Relaxed structures from a DFT study of interstitial H in GaSb (F-43m)

They can include metastable forms and reference structures, such as a clean host or a free molecule. Learned potentials proposed many of the starting structures, and made any amorphous part.

A periodic cell (128 Ga, 1 H and 128 Sb atoms, charge +1), relaxed in DD-r2SCAN (6.5% exact exchange):
257
Lattice="-12.2438 12.2438 12.2438 12.2438 -12.2438 12.2438 12.2438 12.2438 -12.2438" pbc="T T T"
Sb 10.721 10.708 -10.708
Ga 9.182 9.183 -9.183
Sb 10.711 7.654 -7.654
Sb 7.657 10.708 -7.644
Ga 15.287 6.163 -6.163
Ga 9.172 6.129 -6.129
Ga 6.117 9.182 -6.117
Ga 12.236 9.193 -6.129
Ga 9.183 12.248 -6.117
Ga 6.124 15.308 -6.116
Sb 16.867 4.651 -4.651
Sb 4.59 4.587 -4.587
Sb 10.699 4.597 -4.596
Sb 7.648 7.654 -4.589
Sb 13.768 7.666 -4.596
Sb 4.589 10.713 -4.589
Sb 10.711 10.717 -4.589
Sb 7.652 13.776 -4.589
Sb 4.591 16.836 -4.589
Ga 15.024 3.341 -3.341
Ga 3.06 3.059 -3.059
Ga 9.169 3.066 -3.066
Ga 6.117 6.123 -3.06
Ga 12.202 6.163 -3.077
Ga 3.059 9.182 -3.06
Ga 9.169 9.196 -3.065
Ga 6.118 12.247 -3.061
Ga 3.062 15.303 -3.061
H 16.059 2.306 -2.306
Sb 4.59 1.531 -1.531
Sb 10.692 1.531 -1.53
Sb 1.532 4.592 -1.53
Sb 7.647 4.593 -1.529
Sb 13.714 4.651 -1.498
Sb 4.589 7.653 -1.53
Sb 10.692 7.673 -1.525
Sb 1.53 10.714 -1.531
Sb 7.645 10.72 -1.529
Sb 4.59 13.775 -1.531
Sb 1.534 16.831 -1.531
Sb 17.075 1.29 -1.29
Ga 3.06 0.003 -0.003
Ga 9.171 -0.007 0.007
Ga 21.446 -0.003 0.004
Ga 12.219 3.044 0.005
Ga 0.005 3.064 0.003
Ga 6.118 3.06 0.001
Ga 3.061 6.122 0.001
Ga 9.178 6.121 0
Ga 15.321 6.146 0.005
Ga 0.002 9.185 0.001
Ga 6.121 9.181 -0.002
Ga 12.244 9.188 0
Ga 3.061 12.243 -0.003
Ga 9.184 12.244 -0.002
Ga 6.122 15.304 -0.003
Ga 3.061 18.366 -0.004
Ga 0.004 21.426 -0.004
Ga 15.25 -0.084 0.084
Ga 18.449 3.115 0.084
Sb 4.592 -1.524 1.524
Sb 10.708 -1.532 1.532
Sb 1.532 1.532 1.531
Sb 7.648 1.531 1.533
Sb 13.766 1.538 1.545
Sb -1.527 4.594 1.532
Sb 4.59 4.592 1.53
Sb 10.71 4.593 1.534
Sb 16.827 4.599 1.545
Sb 1.531 7.653 1.53
Sb 7.65 7.652 1.531
Sb 13.772 7.656 1.534
Sb -1.531 10.713 1.529
Sb 4.59 10.711 1.527
Sb 10.713 10.715 1.531
Sb 1.528 13.773 1.526
Sb 7.654 13.775 1.527
Sb 4.592 16.837 1.525
Sb 1.532 19.897 1.527
Sb 16.848 -1.571 1.571
Sb 19.936 1.517 1.571
Ga 3.056 -3.048 3.048
Ga 6.128 12.237 3.049
Ga 3.055 15.31 3.047
Ga 9.179 -3.064 3.064
Ga 15.294 -3.088 3.089
Ga 0.004 0.004 3.062
Ga 6.119 0 3.063
Ga 12.233 -0.006 3.069
Ga 18.368 -0.003 3.081
Ga -3.034 3.071 3.089
Ga 3.062 3.062 3.061
Ga 9.179 3.058 3.063
Ga 15.306 3.059 3.078
Ga 0.003 6.125 3.063
Ga 6.122 6.119 3.059
Ga 12.245 6.12 3.063
Ga -3.058 9.186 3.064
Ga 3.063 9.181 3.058
Ga 9.185 9.18 3.058
Ga 0 12.244 3.056
Ga -0.008 18.373 3.051
Sb 4.596 -4.571 4.571
Sb 10.712 -4.592 4.593
Sb 16.836 -4.605 4.605
Sb 1.532 -1.527 4.59
Sb 7.652 -1.529 4.592
Sb 13.771 -1.532 4.596
Sb -1.517 1.529 4.605
Sb 4.591 1.532 4.591
Sb 10.71 1.531 4.595
Sb 16.836 1.529 4.601
Sb -4.591 4.594 4.596
Sb 1.531 4.592 4.592
Sb 7.651 4.59 4.591
Sb 13.772 4.593 4.597
Sb 4.59 7.649 4.589
Sb -1.53 7.653 4.593
Sb 10.714 7.651 4.591
Sb -4.593 10.713 4.592
Sb 1.528 10.709 4.588
Sb 7.653 10.712 4.587
Sb -1.552 13.769 4.571
Sb 4.591 13.774 4.571
Sb 1.525 16.84 4.578
Ga 9.184 -6.124 6.124
Ga 15.301 -6.131 6.131
Ga 6.121 -3.056 6.123
Ga 12.24 -3.063 6.126
Ga 3.061 0.004 6.121
Ga 9.18 -0.001 6.125
Ga 15.301 -0.003 6.128
Ga 0.008 3.064 6.131
Ga 6.122 3.06 6.122
Ga 12.242 3.058 6.125
Ga -3.059 6.125 6.126
Ga 3.063 6.119 6.121
Ga 9.184 6.118 6.119
Ga 15.307 6.123 6.125
Ga -6.122 9.185 6.125
Ga 0.001 9.181 6.124
Ga 6.128 9.175 6.112
Ga 12.247 9.181 6.119
Ga -3.066 12.244 6.123
Ga 3.077 12.239 6.098
Ga 9.19 12.237 6.112
Ga -0.042 15.321 6.081
Ga 6.126 15.287 6.098
Sb 7.653 7.648 7.65
Sb 4.583 10.699 7.645
Sb 10.717 10.712 7.65
Sb 1.471 13.742 7.593
Sb 7.666 13.782 7.645
Sb 10.718 -7.651 7.651
Sb 7.655 -4.588 7.651
Sb 13.773 -4.592 7.654
Sb 4.592 -1.525 7.651
Sb 10.712 -1.53 7.653
Sb 1.534 1.531 7.657
Sb 7.651 1.531 7.652
Sb 13.773 1.53 7.654
Sb -1.531 4.592 7.654
Sb 4.591 4.59 7.652
Sb 10.713 4.59 7.652
Sb 1.529 7.647 7.651
Sb -4.593 7.653 7.654
Sb 13.775 7.652 7.652
Sb -7.653 10.714 7.652
Sb -1.534 10.71 7.651
Sb -4.597 13.773 7.651
Ga 6.205 12.16 9.129
Ga 9.199 -9.185 9.185
Ga 6.126 -6.098 9.2
Ga 12.246 -6.121 9.186
Ga 9.184 -3.058 9.186
Ga 3.055 -3.047 9.178
Ga -0.001 0.004 9.183
Ga 6.122 0.003 9.184
Ga 12.243 0 9.184
Ga -3.061 3.062 9.184
Ga 3.062 3.061 9.185
Ga 9.183 3.06 9.182
Ga -6.122 6.122 9.184
Ga -0.002 6.119 9.186
Ga 6.124 6.116 9.18
Ga 12.252 6.113 9.18
Ga -9.182 9.182 9.182
Ga -3.065 9.181 9.186
Ga 3.062 9.166 9.185
Ga 9.21 9.155 9.172
Ga -6.125 12.243 9.184
Ga -0.025 12.239 9.2
Sb 10.722 -10.715 10.715
Sb 7.666 -7.645 10.706
Sb 4.591 -4.571 10.713
Sb 10.716 -4.589 10.713
Sb 1.528 -1.525 10.715
Sb 7.654 -1.527 10.713
Sb -1.531 1.532 10.713
Sb 4.59 1.531 10.713
Sb 10.712 1.531 10.712
Sb -4.592 4.592 10.713
Sb 1.529 4.59 10.714
Sb 7.652 4.589 10.712
Sb -1.534 7.649 10.713
Sb 4.592 7.643 10.715
Sb 10.726 7.638 10.715
Sb -7.653 7.652 10.712
Sb -10.712 10.713 10.712
Sb -4.596 10.711 10.713
Sb 1.522 10.699 10.706
Sb 7.692 10.673 10.727
Ga 3.061 0.003 12.245
Ga 9.184 0.003 12.244
Ga -0.001 3.06 12.244
Ga 6.118 3.062 12.241
Ga 12.242 3.061 12.24
Ga -3.063 6.119 12.245
Ga 3.057 6.116 12.247
Ga 9.183 6.118 12.24
Ga -6.125 9.181 12.244
Ga 6.125 9.163 12.247
Ga 9.19 -6.112 12.25
Ga 6.128 -3.049 12.251
Ga -0.011 9.175 12.25
Sb 7.653 -4.587 13.776
Sb 4.59 -1.527 13.777
Sb 1.53 1.531 13.774
Sb 7.645 1.529 13.768
Sb -1.532 4.59 13.774
Sb 4.589 4.589 13.775
Sb 10.711 4.59 13.77
Sb 1.527 7.648 13.776
Sb 7.657 7.644 13.779
Sb -4.592 7.652 13.773
Ga 6.127 -6.112 15.313
Ga 3.063 -3.058 15.307
Ga 0.002 -0.001 15.303
Ga 6.121 0.003 15.307
Ga -3.06 3.058 15.302
Ga 3.059 3.06 15.305
Ga 9.169 3.065 15.292
Ga -6.123 6.121 15.3
Ga -0.004 6.118 15.307
Ga 6.117 6.118 15.306
Sb 4.59 -4.589 16.839
Sb 1.531 -1.53 16.835
Sb -1.528 1.531 16.833
Sb 4.589 1.531 16.835
Sb -4.588 4.593 16.832
Sb 1.53 4.59 16.836
Sb 7.648 4.59 16.834
Ga 3.061 -0.001 18.366
Ga 0.002 3.058 18.365
Ga 6.117 3.061 18.365
Sb 1.532 1.53 19.896
Ga 0.005 -0.003 21.423

The perfect supercell (128 Ga and 128 Sb atoms), relaxed in r2SCAN:
256
Lattice="-12.2643 12.2643 12.2643 12.2643 -12.2643 12.2643 12.2643 12.2643 -12.2643" pbc="T T T"
Sb 10.731 10.731 -10.731
Ga 9.198 9.198 -9.198
Sb 10.731 7.665 -7.665
Sb 7.665 10.731 -7.665
Ga 9.198 6.132 -6.132
Ga 15.33 6.132 -6.132
Ga 6.132 9.198 -6.132
Ga 12.264 9.198 -6.132
Ga 9.198 12.265 -6.132
Ga 6.132 15.33 -6.132
Sb 4.599 4.599 -4.599
Sb 10.731 4.599 -4.599
Sb 16.863 4.599 -4.599
Sb 7.665 7.665 -4.599
Sb 13.797 7.665 -4.599
Sb 4.599 10.731 -4.599
Sb 10.731 10.731 -4.599
Sb 7.665 13.798 -4.599
Sb 4.598 16.863 -4.599
Ga 3.066 3.066 -3.066
Ga 9.198 3.066 -3.066
Ga 15.33 3.066 -3.066
Ga 6.132 6.132 -3.066
Ga 12.264 6.132 -3.066
Ga 3.066 9.198 -3.066
Ga 9.198 9.198 -3.066
Ga 6.132 12.264 -3.066
Ga 3.066 15.33 -3.066
Sb 4.599 1.533 -1.533
Sb 10.731 1.533 -1.533
Sb 16.863 1.533 -1.533
Sb 1.533 4.599 -1.533
Sb 7.665 4.599 -1.533
Sb 13.797 4.599 -1.533
Sb 4.599 7.665 -1.533
Sb 10.731 7.665 -1.533
Sb 1.532 10.731 -1.533
Sb 7.665 10.731 -1.533
Sb 4.598 13.797 -1.533
Sb 1.532 16.864 -1.533
Ga 3.065 0 0
Ga 9.198 0 0
Ga 15.33 0 0
Ga 21.462 0 0
Ga -0.001 3.066 0
Ga 6.132 3.066 0
Ga 12.264 3.066 0
Ga 18.396 3.066 0
Ga 3.066 6.132 0
Ga 9.198 6.132 0
Ga 15.33 6.132 0
Ga -0.001 9.198 0
Ga 6.132 9.198 0
Ga 12.264 9.198 0
Ga 3.065 12.264 0
Ga 9.198 12.264 0
Ga -0.001 15.33 0
Ga 6.132 15.33 0
Ga 3.066 18.397 0
Ga -0.001 21.463 0
Sb 4.598 -1.533 1.533
Sb 10.731 -1.533 1.533
Sb 16.863 -1.533 1.533
Sb 1.532 1.533 1.533
Sb 7.665 1.533 1.533
Sb 13.797 1.533 1.533
Sb 19.929 1.533 1.533
Sb -1.534 4.599 1.533
Sb 4.599 4.599 1.533
Sb 10.731 4.599 1.533
Sb 16.863 4.599 1.533
Sb 1.533 7.665 1.533
Sb 7.665 7.665 1.533
Sb 13.797 7.665 1.533
Sb -1.534 10.731 1.533
Sb 4.599 10.731 1.533
Sb 10.731 10.731 1.533
Sb 1.532 13.797 1.533
Sb 7.665 13.797 1.533
Sb -1.534 16.863 1.533
Sb 4.598 16.863 1.533
Sb 1.532 19.93 1.533
Ga 3.065 -3.066 3.066
Ga 9.198 -3.066 3.066
Ga 15.33 -3.066 3.066
Ga -0.001 0 3.066
Ga 6.132 0 3.066
Ga 12.264 0 3.066
Ga 18.396 0 3.066
Ga -3.067 3.066 3.066
Ga 3.066 3.066 3.066
Ga 9.198 3.066 3.066
Ga 15.33 3.066 3.066
Ga -0.001 6.132 3.066
Ga 6.132 6.132 3.066
Ga 12.264 6.132 3.066
Ga -3.067 9.198 3.066
Ga 3.066 9.198 3.066
Ga 9.198 9.198 3.066
Ga -0.001 12.264 3.066
Ga 6.132 12.264 3.066
Ga -3.067 15.33 3.066
Ga 3.065 15.33 3.066
Ga -0.001 18.396 3.066
Sb 4.598 -4.599 4.599
Sb 10.731 -4.599 4.599
Sb 16.863 -4.599 4.599
Sb 1.532 -1.533 4.6
Sb 7.665 -1.533 4.6
Sb 13.797 -1.533 4.599
Sb -1.534 1.533 4.599
Sb 4.598 1.533 4.599
Sb 10.731 1.533 4.599
Sb 16.863 1.533 4.599
Sb -4.6 4.599 4.599
Sb 1.532 4.599 4.599
Sb 7.665 4.599 4.599
Sb 13.797 4.599 4.599
Sb -1.534 7.665 4.599
Sb 4.599 7.665 4.599
Sb 10.731 7.665 4.599
Sb -4.6 10.731 4.599
Sb 1.532 10.731 4.599
Sb 7.665 10.731 4.599
Sb -1.534 13.797 4.599
Sb 4.599 13.797 4.599
Sb -4.6 16.863 4.599
Sb 1.532 16.863 4.599
Ga 9.198 -6.132 6.132
Ga 15.33 -6.132 6.132
Ga 6.131 -3.066 6.132
Ga 12.264 -3.066 6.132
Ga 3.065 0 6.133
Ga 9.198 0 6.132
Ga 15.33 0 6.132
Ga -0.001 3.066 6.133
Ga 6.132 3.066 6.133
Ga 12.264 3.066 6.132
Ga -3.067 6.132 6.132
Ga 3.066 6.132 6.133
Ga 9.198 6.132 6.132
Ga 15.33 6.132 6.132
Ga -6.133 9.198 6.132
Ga -0.001 9.198 6.132
Ga 6.132 9.198 6.132
Ga 12.264 9.198 6.132
Ga -3.067 12.264 6.132
Ga 3.065 12.264 6.132
Ga 9.198 12.264 6.132
Ga -6.133 15.33 6.132
Ga -0.001 15.33 6.132
Ga 6.132 15.33 6.132
Sb 10.731 -7.665 7.665
Sb 7.665 -4.599 7.665
Sb 13.797 -4.599 7.665
Sb 4.598 -1.533 7.666
Sb 10.731 -1.533 7.666
Sb 1.532 1.533 7.666
Sb 7.665 1.533 7.666
Sb 13.797 1.533 7.666
Sb -1.534 4.599 7.666
Sb 4.599 4.599 7.666
Sb 10.731 4.599 7.665
Sb -4.6 7.665 7.666
Sb 1.532 7.665 7.666
Sb 7.665 7.665 7.665
Sb 13.797 7.665 7.665
Sb -7.666 10.731 7.665
Sb -1.534 10.731 7.665
Sb 4.599 10.731 7.665
Sb 10.731 10.731 7.665
Sb -4.6 13.797 7.665
Sb 1.532 13.797 7.665
Sb 7.665 13.797 7.665
Ga 9.198 -9.198 9.198
Ga 6.132 -6.132 9.198
Ga 12.264 -6.132 9.198
Ga 3.065 -3.066 9.199
Ga 9.198 -3.066 9.199
Ga -0.001 0 9.199
Ga 6.132 0 9.199
Ga 12.264 0 9.199
Ga -3.067 3.066 9.199
Ga 3.065 3.066 9.199
Ga 9.198 3.066 9.199
Ga -6.133 6.132 9.199
Ga -0.001 6.132 9.199
Ga 6.132 6.132 9.199
Ga 12.264 6.132 9.199
Ga -9.199 9.198 9.198
Ga -3.067 9.198 9.198
Ga 3.066 9.198 9.199
Ga 9.198 9.198 9.198
Ga -6.133 12.264 9.198
Ga -0.001 12.264 9.198
Ga 6.132 12.264 9.198
Sb 10.731 -10.731 10.731
Sb 7.665 -7.665 10.731
Sb 4.598 -4.599 10.731
Sb 10.731 -4.599 10.731
Sb 1.532 -1.533 10.732
Sb 7.665 -1.533 10.732
Sb -1.534 1.533 10.732
Sb 4.598 1.533 10.732
Sb 10.731 1.533 10.732
Sb -4.6 4.599 10.732
Sb 1.532 4.599 10.732
Sb 7.665 4.599 10.732
Sb -7.666 7.665 10.732
Sb -1.534 7.665 10.732
Sb 4.599 7.665 10.732
Sb 10.731 7.665 10.732
Sb -10.732 10.731 10.732
Sb -4.6 10.731 10.732
Sb 1.532 10.731 10.731
Sb 7.665 10.731 10.731
Ga 9.198 -6.132 12.264
Ga 6.132 -3.066 12.264
Ga 3.065 0 12.265
Ga 9.198 0 12.265
Ga -0.001 3.066 12.265
Ga 6.132 3.066 12.265
Ga -3.067 6.132 12.265
Ga 3.066 6.132 12.265
Ga 9.198 6.132 12.265
Ga -6.133 9.198 12.265
Ga -0.001 9.198 12.265
Ga 6.132 9.198 12.265
Sb 7.665 -4.599 13.797
Sb 4.599 -1.533 13.797
Sb 1.532 1.533 13.798
Sb 7.665 1.533 13.798
Sb -1.534 4.599 13.798
Sb 4.599 4.599 13.798
Sb -4.6 7.665 13.798
Sb 1.533 7.665 13.798
Sb 7.665 7.665 13.798
Ga 6.132 -6.132 15.33
Ga 3.066 -3.066 15.33
Ga -0.001 0 15.331
Ga 6.131 0 15.331
Ga -3.067 3.066 15.331
Ga 3.066 3.066 15.331
Ga -6.133 6.132 15.331
Ga -0.001 6.132 15.331
Ga 6.132 6.132 15.331
Sb 4.598 -4.599 16.864
Sb 1.532 -1.533 16.864
Sb -1.534 1.533 16.864
Sb 4.598 1.533 16.864
Sb -4.6 4.599 16.864
Sb 1.533 4.599 16.864
Ga 3.065 0 18.397
Ga -0.001 3.066 18.397
Sb 1.533 1.533 19.93
Ga -0.001 0 21.463

A periodic cell (128 Ga, 1 H and 128 Sb atoms, charge +1), relaxed in r2SCAN:
257
Lattice="-12.2643 12.2643 12.2643 12.2643 -12.2643 12.2643 12.2643 12.2643 -12.2643" pbc="T T T"
Sb 10.739 10.726 -10.726
Ga 9.197 9.199 -9.199
Sb 10.729 7.667 -7.667
Sb 7.669 10.726 -7.656
Ga 15.313 6.173 -6.173
Ga 9.187 6.139 -6.139
Ga 6.128 9.197 -6.128
Ga 12.257 9.209 -6.139
Ga 9.198 12.268 -6.128
Ga 6.134 15.334 -6.126
Sb 16.895 4.659 -4.658
Sb 4.598 4.595 -4.595
Sb 10.717 4.604 -4.604
Sb 7.66 7.666 -4.597
Sb 13.791 7.679 -4.604
Sb 4.597 10.731 -4.597
Sb 10.729 10.735 -4.597
Sb 7.665 13.799 -4.597
Sb 4.599 16.864 -4.597
Ga 15.051 3.344 -3.344
Ga 3.065 3.064 -3.064
Ga 9.184 3.071 -3.071
Ga 6.128 6.133 -3.066
Ga 12.223 6.173 -3.083
Ga 3.064 9.198 -3.065
Ga 9.185 9.211 -3.07
Ga 6.128 12.267 -3.067
Ga 3.067 15.329 -3.066
H 16.085 2.311 -2.311
Sb 4.598 1.533 -1.533
Sb 10.71 1.533 -1.533
Sb 1.534 4.6 -1.533
Sb 7.659 4.601 -1.531
Sb 13.737 4.658 -1.501
Sb 4.597 7.665 -1.533
Sb 10.71 7.686 -1.527
Sb 1.532 10.731 -1.533
Sb 7.658 10.737 -1.532
Sb 4.598 13.798 -1.533
Sb 1.536 16.859 -1.533
Sb 17.105 1.291 -1.29
Ga 3.065 0.003 -0.003
Ga 9.186 -0.007 0.007
Ga 21.482 -0.003 0.004
Ga 12.239 3.049 0.004
Ga 0.005 3.07 0.003
Ga 6.129 3.065 0.001
Ga 3.067 6.132 0.001
Ga 9.193 6.131 0
Ga 15.347 6.157 0.004
Ga 0.002 9.2 0.001
Ga 6.132 9.196 -0.002
Ga 12.265 9.203 0
Ga 3.066 12.264 -0.003
Ga 9.199 12.264 -0.002
Ga 6.132 15.329 -0.003
Ga 3.066 18.397 -0.004
Ga 0.004 21.462 -0.004
Ga 15.276 -0.084 0.084
Ga 18.48 3.12 0.084
Sb 4.599 -1.527 1.527
Sb 10.726 -1.535 1.535
Sb 1.535 1.535 1.533
Sb 7.661 1.534 1.535
Sb 13.789 1.541 1.548
Sb -1.529 4.602 1.535
Sb 4.598 4.599 1.533
Sb 10.728 4.601 1.537
Sb 16.855 4.607 1.548
Sb 1.533 7.666 1.533
Sb 7.663 7.665 1.533
Sb 13.795 7.668 1.537
Sb -1.533 10.731 1.532
Sb 4.598 10.729 1.529
Sb 10.731 10.733 1.533
Sb 1.531 13.796 1.528
Sb 7.667 13.798 1.529
Sb 4.6 16.865 1.528
Sb 1.534 19.931 1.529
Sb 16.877 -1.573 1.573
Sb 19.969 1.519 1.574
Ga 3.061 -3.053 3.053
Ga 9.194 -3.069 3.07
Ga 15.319 -3.094 3.094
Ga 0.004 0.004 3.067
Ga 6.129 0 3.068
Ga 12.254 -0.006 3.074
Ga 18.399 -0.003 3.086
Ga -3.039 3.077 3.094
Ga 3.067 3.067 3.067
Ga 9.194 3.063 3.068
Ga 15.332 3.064 3.084
Ga 0.003 6.135 3.068
Ga 6.133 6.13 3.064
Ga 12.265 6.131 3.068
Ga -3.064 9.202 3.069
Ga 3.068 9.196 3.063
Ga 9.201 9.195 3.063
Ga 0 12.264 3.062
Ga 6.138 12.258 3.055
Ga 3.06 15.336 3.053
Ga -0.008 18.404 3.056
Sb 4.604 -4.578 4.579
Sb 10.73 -4.6 4.6
Sb 16.865 -4.613 4.613
Sb 1.534 -1.529 4.598
Sb 7.665 -1.532 4.6
Sb 13.794 -1.534 4.604
Sb -1.52 1.531 4.613
Sb 4.598 1.535 4.599
Sb 10.728 1.533 4.603
Sb 16.864 1.531 4.609
Sb -4.598 4.602 4.604
Sb 1.534 4.599 4.599
Sb 7.664 4.598 4.599
Sb 13.795 4.6 4.605
Sb -1.533 7.666 4.6
Sb 4.598 7.662 4.597
Sb 10.732 7.664 4.599
Sb -4.601 10.731 4.599
Sb 1.531 10.727 4.596
Sb 7.666 10.73 4.595
Sb -1.555 13.792 4.579
Sb 4.598 13.797 4.578
Sb 1.527 16.869 4.586
Ga 9.2 -6.134 6.134
Ga 15.326 -6.141 6.141
Ga 6.131 -3.061 6.133
Ga 12.26 -3.068 6.136
Ga 3.066 0.004 6.132
Ga 9.196 -0.001 6.135
Ga 15.326 -0.003 6.138
Ga 0.008 3.07 6.141
Ga 6.132 3.065 6.132
Ga 12.263 3.064 6.135
Ga -3.065 6.135 6.136
Ga 3.068 6.129 6.131
Ga 9.2 6.128 6.129
Ga 15.332 6.133 6.135
Ga -6.132 9.2 6.135
Ga 0.001 9.196 6.134
Ga 6.138 9.191 6.122
Ga 12.268 9.196 6.129
Ga -3.071 12.264 6.133
Ga 3.082 12.26 6.108
Ga 9.205 12.258 6.122
Ga -0.042 15.347 6.091
Ga 6.136 15.313 6.108
Sb 1.473 13.765 7.606
Sb 10.736 -7.664 7.664
Sb 7.669 -4.596 7.664
Sb 13.796 -4.599 7.666
Sb 4.6 -1.528 7.664
Sb 10.73 -1.532 7.666
Sb 1.536 1.533 7.669
Sb 7.664 1.534 7.665
Sb 13.796 1.533 7.667
Sb -1.534 4.599 7.667
Sb 4.599 4.597 7.665
Sb 10.731 4.598 7.665
Sb -4.6 7.666 7.666
Sb 1.531 7.66 7.664
Sb 7.666 7.661 7.663
Sb 13.798 7.665 7.665
Sb -7.666 10.731 7.665
Sb -1.537 10.727 7.664
Sb 4.59 10.717 7.658
Sb 10.735 10.73 7.663
Sb -4.605 13.796 7.664
Sb 7.679 13.806 7.658
Ga 6.215 12.18 9.144
Ga 9.215 -9.2 9.2
Ga 6.136 -6.108 9.215
Ga 12.266 -6.131 9.201
Ga 3.06 -3.052 9.193
Ga 9.2 -3.063 9.201
Ga -0.001 0.004 9.199
Ga 6.132 0.003 9.199
Ga 12.263 0 9.2
Ga -3.066 3.067 9.2
Ga 3.067 3.066 9.2
Ga 9.198 3.065 9.197
Ga -6.132 6.132 9.2
Ga -0.002 6.129 9.201
Ga 6.134 6.127 9.195
Ga 12.272 6.123 9.195
Ga -9.198 9.198 9.197
Ga -3.07 9.196 9.201
Ga 3.067 9.181 9.2
Ga 9.225 9.171 9.188
Ga -6.136 12.264 9.199
Ga -0.025 12.26 9.215
Sb 10.74 -10.733 10.733
Sb 7.679 -7.658 10.723
Sb 4.598 -4.578 10.731
Sb 10.734 -4.596 10.731
Sb 1.531 -1.528 10.733
Sb 7.667 -1.529 10.731
Sb -1.534 1.535 10.731
Sb 4.598 1.534 10.731
Sb 10.731 1.533 10.73
Sb -4.6 4.599 10.731
Sb 1.532 4.597 10.732
Sb 7.665 4.597 10.73
Sb -7.666 7.665 10.73
Sb -1.536 7.662 10.731
Sb 4.6 7.655 10.733
Sb 10.745 7.651 10.733
Sb -10.73 10.731 10.73
Sb -4.604 10.729 10.731
Sb 1.525 10.717 10.723
Sb 7.705 10.691 10.745
Ga 9.205 -6.122 12.271
Ga 6.138 -3.054 12.271
Ga 3.066 0.003 12.265
Ga 9.199 0.003 12.265
Ga -0.001 3.065 12.265
Ga 6.128 3.067 12.261
Ga 12.263 3.066 12.261
Ga -3.069 6.13 12.266
Ga 3.062 6.127 12.267
Ga 9.198 6.128 12.261
Ga -6.135 9.196 12.265
Ga -0.011 9.191 12.271
Ga 6.135 9.178 12.268
Sb 7.666 -4.595 13.799
Sb 4.598 -1.529 13.8
Sb 1.532 1.533 13.797
Sb 7.658 1.532 13.791
Sb -1.534 4.598 13.797
Sb 4.597 4.597 13.798
Sb 10.729 4.597 13.794
Sb -4.6 7.665 13.796
Sb 1.53 7.661 13.799
Sb 7.669 7.656 13.802
Ga 6.138 -6.122 15.338
Ga 3.068 -3.063 15.333
Ga 0.002 -0.001 15.329
Ga 6.132 0.003 15.332
Ga -3.065 3.063 15.327
Ga 3.064 3.065 15.331
Ga 9.185 3.07 15.318
Ga -6.133 6.131 15.326
Ga -0.004 6.128 15.333
Ga 6.128 6.128 15.331
Sb 4.598 -4.596 16.867
Sb 1.533 -1.532 16.863
Sb -1.53 1.533 16.861
Sb 4.597 1.533 16.863
Sb -4.596 4.601 16.86
Sb 1.532 4.598 16.864
Sb 7.66 4.597 16.862
Ga 3.066 -0.001 18.396
Ga 0.002 3.064 18.396
Ga 6.128 3.066 18.396
Sb 1.534 1.533 19.929
Ga 0.005 -0.003 21.459
